Relaxed structures: Pm-3m SrTiO3(100) on F-43m GaP(100)

2 cells of SrTiO3(100) on 2 of GaP(100), with [01-1] along [001]; the film is strained by −1.5% and −1.5% in the plane and +1.2% along its normal. The learned potential PET-MAD placed the film on the substrate, for up to three pairs of terminations. DFT then relaxed up to 6 Å on each side of the interface, with the rest of the substrate held and the rest of the film rigid, and the same atoms of each slab alone.

The interface (14 Ga, 30 O, 14 P, 10 Sr and 10 Ti atoms), relaxed in r2SCAN+rVV10:
78
Lattice="3.8427 3.8427 0 -3.8427 3.8427 0 0 0 50.4" pbc="T T F"
Ga 1.922 1.923 6.723
P -1.916 3.591 6.854
P 1.925 4.096 6.854
Ga -3.838 3.842 8.301
Ga 0.003 3.841 8.302
P 0.007 1.92 9.686
P -0.002 5.763 9.684
Ga -1.92 1.922 11.033
Ga -1.917 5.763 11.04
P -1.921 3.843 12.394
P 1.921 3.843 12.394
Ga 0 0 13.752
Ga 0 3.843 13.752
P 0 1.921 15.111
P 0 5.764 15.111
Ga -1.921 1.921 16.47
Ga 1.921 1.921 16.47
P -1.921 3.843 17.828
P 1.921 3.843 17.828
Ga 0 3.846 19.176
Ga 0 7.684 19.195
P 0.001 1.937 20.539
P 0.001 5.751 20.547
Ga -1.915 1.931 21.912
Ga 1.916 1.931 21.912
P -2.16 3.85 23.3
P 2.161 3.849 23.3
Ga 0.001 3.896 23.912
O 0 3.91 25.791
O -1.869 1.91 26.043
O 1.871 1.91 26.045
Ti -1.999 3.713 26.032
Ti 2 3.713 26.033
O 0.001 7.623 26.216
Sr 0.002 1.873 27.916
O -1.793 3.81 27.947
O 1.792 3.812 27.946
Sr 0.001 5.674 27.909
O -0.001 0.121 29.848
Ti -1.911 3.783 29.918
Ti 1.914 3.784 29.919
O -1.751 5.718 29.915
O 1.748 5.718 29.917
O -0.001 3.621 29.971
Sr 0 1.87 31.88
O -1.921 3.791 31.88
O 1.921 3.791 31.88
Sr 0 5.712 31.88
Ti -1.921 3.791 33.853
O 0 3.791 33.853
Ti 1.921 3.791 33.853
O -1.921 5.712 33.853
O 1.921 5.712 33.853
O 0 7.634 33.853
Sr 0 1.87 35.827
O -1.921 3.791 35.827
O 1.921 3.791 35.827
Sr 0 5.712 35.827
Ti -1.921 3.791 37.8
O 0 3.791 37.8
Ti 1.921 3.791 37.8
O -1.921 5.712 37.8
O 1.921 5.712 37.8
O 0 7.634 37.8
Sr 0.002 1.87 39.719
Sr 0.002 5.713 39.719
O -1.921 3.79 39.754
O 1.921 3.79 39.754
O 0 3.789 41.736
O -1.922 5.711 41.737
O 1.921 5.711 41.737
O 0 7.632 41.736
Ti -1.921 3.791 41.778
Ti 1.922 3.791 41.778
Sr 0.002 1.87 43.516
Sr 0.002 5.713 43.516
O -1.922 3.789 43.702
O 1.92 3.789 43.702

The strained slab of Pm-3m SrTiO3(100) alone (30 O, 10 Sr and 10 Ti atoms), relaxed in r2SCAN+rVV10:
50
Lattice="3.8427 3.8427 0 -3.8427 3.8427 0 0 0 30.72" pbc="T T F"
O 0.02 3.765 6.507
O -1.88 5.706 6.509
O 1.927 5.706 6.509
O 0.02 7.644 6.508
Ti -1.942 3.806 6.601
Ti 1.9 3.805 6.601
Sr -0.005 1.876 8.342
Sr -0.006 5.718 8.343
O -1.916 3.792 8.459
O 1.926 3.792 8.459
O -1.698 1.873 10.432
O 1.706 1.872 10.431
Ti -1.926 3.795 10.447
Ti 1.917 3.796 10.448
O 0.002 4.013 10.431
O 0.002 7.417 10.431
Sr 0 1.873 12.395
O -1.922 3.795 12.395
O 1.921 3.795 12.395
Sr 0 5.716 12.395
Ti -1.922 3.795 14.369
O 0 3.795 14.369
Ti 1.921 3.795 14.369
O -1.922 5.716 14.369
O 1.921 5.716 14.369
O 0 7.637 14.369
Sr 0 1.873 16.342
O -1.922 3.795 16.342
O 1.921 3.795 16.342
Sr 0 5.716 16.342
Ti -1.922 3.795 18.316
O 0 3.795 18.316
Ti 1.921 3.795 18.316
O -1.922 5.716 18.316
O 1.921 5.716 18.316
O 0 7.637 18.316
Sr 0.001 1.874 20.234
Sr 0.001 5.716 20.234
O -1.922 3.794 20.27
O 1.921 3.794 20.27
Ti -1.921 3.795 22.293
O 0 3.792 22.251
Ti 1.921 3.795 22.293
O -1.922 5.715 22.252
O 1.921 5.715 22.252
O 0 7.635 22.251
Sr 0.002 1.874 24.031
Sr 0.002 5.717 24.031
O -1.923 3.792 24.217
O 1.92 3.792 24.217

The interface (14 Ga, 30 O, 14 P, 10 Sr and 10 Ti atoms), relaxed in r2SCAN+rVV10:
78
Lattice="3.8427 3.8427 0 -3.8427 3.8427 0 0 0 50.4" pbc="T T F"
Ga 1.922 1.923 6.665
P -1.916 3.591 6.796
P 1.925 4.096 6.795
Ga -3.838 3.842 8.242
Ga 0.003 3.841 8.243
P 0.007 1.92 9.627
P -0.002 5.763 9.626
Ga -1.92 1.922 10.974
Ga -1.917 5.763 10.982
P -1.921 3.843 12.335
P 1.921 3.843 12.335
Ga 0 0 13.694
Ga 0 3.843 13.694
P 0 1.921 15.052
P 0 5.764 15.052
Ga -1.921 1.921 16.411
Ga 1.921 1.921 16.411
P -1.921 3.843 17.77
P 1.921 3.843 17.77
Ga 0 0.005 19.134
Ga 0 3.841 19.125
P -0.001 1.929 20.492
P -0.001 5.76 20.479
Ga -1.914 5.757 21.847
Ga 1.912 5.756 21.847
P -2.137 3.842 23.27
P 2.137 3.842 23.269
Ga 0 3.777 23.965
O 0.002 3.681 25.868
Sr -1.937 5.615 26.094
Sr 1.918 5.624 26.082
O -0.012 7.47 26.134
Ti -0.008 7.522 27.934
O -0.235 1.774 27.97
O 1.897 3.435 28.021
O -1.903 3.91 28
O 0.239 5.567 28.005
Ti -0.003 3.685 28.071
O -0.01 3.663 29.976
Sr -1.925 5.594 30.022
Sr 1.92 5.595 30.016
O 0 7.517 30.017
O -0.003 1.75 31.963
O -1.925 3.671 31.963
Ti -0.003 3.671 31.963
O 1.918 3.671 31.963
O -0.003 5.592 31.963
Ti -0.004 7.514 31.963
O -0.003 3.671 33.937
Sr -1.925 5.592 33.937
Sr 1.918 5.592 33.937
O -0.004 7.514 33.937
O -0.003 1.75 35.91
O -1.925 3.671 35.91
Ti -0.003 3.671 35.91
O 1.918 3.671 35.91
O -0.003 5.592 35.91
Ti -0.004 7.514 35.91
O -0.003 3.671 37.884
Sr -1.925 5.592 37.884
Sr 1.918 5.592 37.884
O -0.004 7.514 37.884
O 0.006 1.752 39.842
O -1.919 3.674 39.842
Ti -0.013 3.667 39.823
O 1.923 3.674 39.842
O 0.006 5.594 39.842
Ti -0.013 7.509 39.823
O 0 3.671 41.808
O 0 7.513 41.808
Sr -1.928 5.591 41.903
Sr 1.915 5.591 41.903
Ti -0.011 3.673 43.661
Ti -0.011 7.515 43.661
O 0.008 1.748 43.765
O -1.915 3.669 43.762
O 1.928 3.669 43.762
O 0.008 5.59 43.765

The strained slab of Pm-3m SrTiO3(100) alone (30 O, 10 Sr and 10 Ti atoms), relaxed in r2SCAN+rVV10:
50
Lattice="3.8427 3.8427 0 -3.8427 3.8427 0 0 0 30.72" pbc="T T F"
O -0.006 3.674 6.499
O -0.007 7.515 6.499
Sr -1.93 5.596 6.662
Sr 1.913 5.595 6.663
Ti -0.007 3.674 8.431
Ti -0.008 7.517 8.431
O -0.205 1.752 8.472
O 1.914 3.476 8.471
O -1.929 3.87 8.471
O 0.191 5.595 8.472
O -0.007 3.673 10.446
O -0.007 7.516 10.446
Sr -1.929 5.595 10.491
Sr 1.913 5.595 10.49
O -0.007 1.752 12.411
O -1.928 3.674 12.411
Ti -0.007 3.674 12.411
O 1.914 3.674 12.411
O -0.007 5.595 12.411
Ti -0.007 7.516 12.411
O -0.007 3.674 14.384
Sr -1.928 5.595 14.384
Sr 1.914 5.595 14.384
O -0.007 7.516 14.384
O -0.007 1.752 16.358
O -1.928 3.674 16.358
Ti -0.007 3.674 16.358
O 1.914 3.674 16.358
O -0.007 5.595 16.358
Ti -0.007 7.516 16.358
O -0.007 3.674 18.331
Sr -1.928 5.595 18.331
Sr 1.914 5.595 18.331
O -0.007 7.516 18.331
O 0.002 1.754 20.29
O -1.923 3.677 20.29
Ti -0.017 3.67 20.27
O 1.92 3.677 20.29
O 0.002 5.597 20.29
Ti -0.017 7.512 20.27
O -0.003 3.674 22.256
O -0.003 7.516 22.256
Sr -1.932 5.594 22.35
Sr 1.911 5.594 22.35
Ti -0.015 3.675 24.109
Ti -0.015 7.518 24.109
O 0.005 1.751 24.213
O -1.918 3.672 24.209
O 1.925 3.672 24.209
O 0.005 5.593 24.213

The interface (14 Ga, 30 O, 14 P, 10 Sr and 10 Ti atoms), relaxed in r2SCAN+rVV10:
78
Lattice="3.8427 3.8427 0 -3.8427 3.8427 0 0 0 51.84" pbc="T T F"
P -1.919 3.831 6.56
Ga -3.376 3.841 8.252
Ga -0.467 3.842 8.257
P 0.002 1.92 9.534
P 0 5.765 9.534
Ga 1.923 1.947 10.915
Ga 1.922 5.737 10.913
P -1.922 3.842 12.257
P 1.921 3.842 12.284
Ga 0 0 13.623
Ga 0 3.843 13.623
P 0 1.921 14.982
P 0 5.764 14.982
Ga -1.921 1.921 16.34
Ga 1.921 1.921 16.34
P -1.921 3.843 17.699
P 1.921 3.843 17.699
Ga 0 0 19.057
Ga 0 3.843 19.057
P -0.005 1.923 20.431
P 0 5.766 20.399
Ga 1.928 1.928 21.778
Ga 1.909 5.771 21.788
P 1.902 3.847 23.165
P -1.963 3.858 23.167
Ga -0.034 3.797 24.501
Ga 3.808 3.829 24.561
P 0.505 1.925 25.809
O -0.196 1.925 27.351
Sr -1.819 3.83 27.579
Sr 2.035 3.861 27.573
O 0.205 5.722 27.622
O 1.969 2.093 29.391
Ti 0.094 5.747 29.423
O -3.569 3.849 29.48
O -0.128 3.798 29.512
Ti 0.075 1.908 29.62
O 2.024 5.539 29.594
O 0.133 1.898 31.486
Sr -1.842 3.814 31.527
Sr 2.005 3.812 31.529
O 0.043 5.752 31.519
O -1.839 1.898 33.477
Ti 0.082 1.898 33.477
O -3.761 3.819 33.477
O 0.082 3.819 33.477
O -1.839 5.741 33.477
Ti 0.082 5.741 33.477
O 0.082 1.898 35.451
Sr -1.839 3.819 35.451
Sr 2.003 3.819 35.451
O 0.082 5.741 35.451
O -1.839 1.898 37.424
Ti 0.082 1.898 37.424
O -3.761 3.819 37.424
O 0.082 3.819 37.424
O -1.839 5.741 37.424
Ti 0.082 5.741 37.424
O 0.082 1.898 39.398
Sr -1.839 3.819 39.398
Sr 2.003 3.819 39.398
O 0.082 5.741 39.398
Ti 0.072 1.894 41.337
Ti 0.072 5.736 41.337
O -1.834 1.901 41.356
O -3.752 3.821 41.356
O 0.091 3.821 41.356
O -1.834 5.744 41.356
O 0.086 1.898 43.322
O 0.086 5.74 43.322
Sr -1.843 3.818 43.417
Sr 2 3.818 43.417
Ti 0.074 1.9 45.175
Ti 0.074 5.742 45.175
O -1.829 1.896 45.276
O -3.749 3.817 45.279
O 0.094 3.817 45.279
O -1.829 5.739 45.276
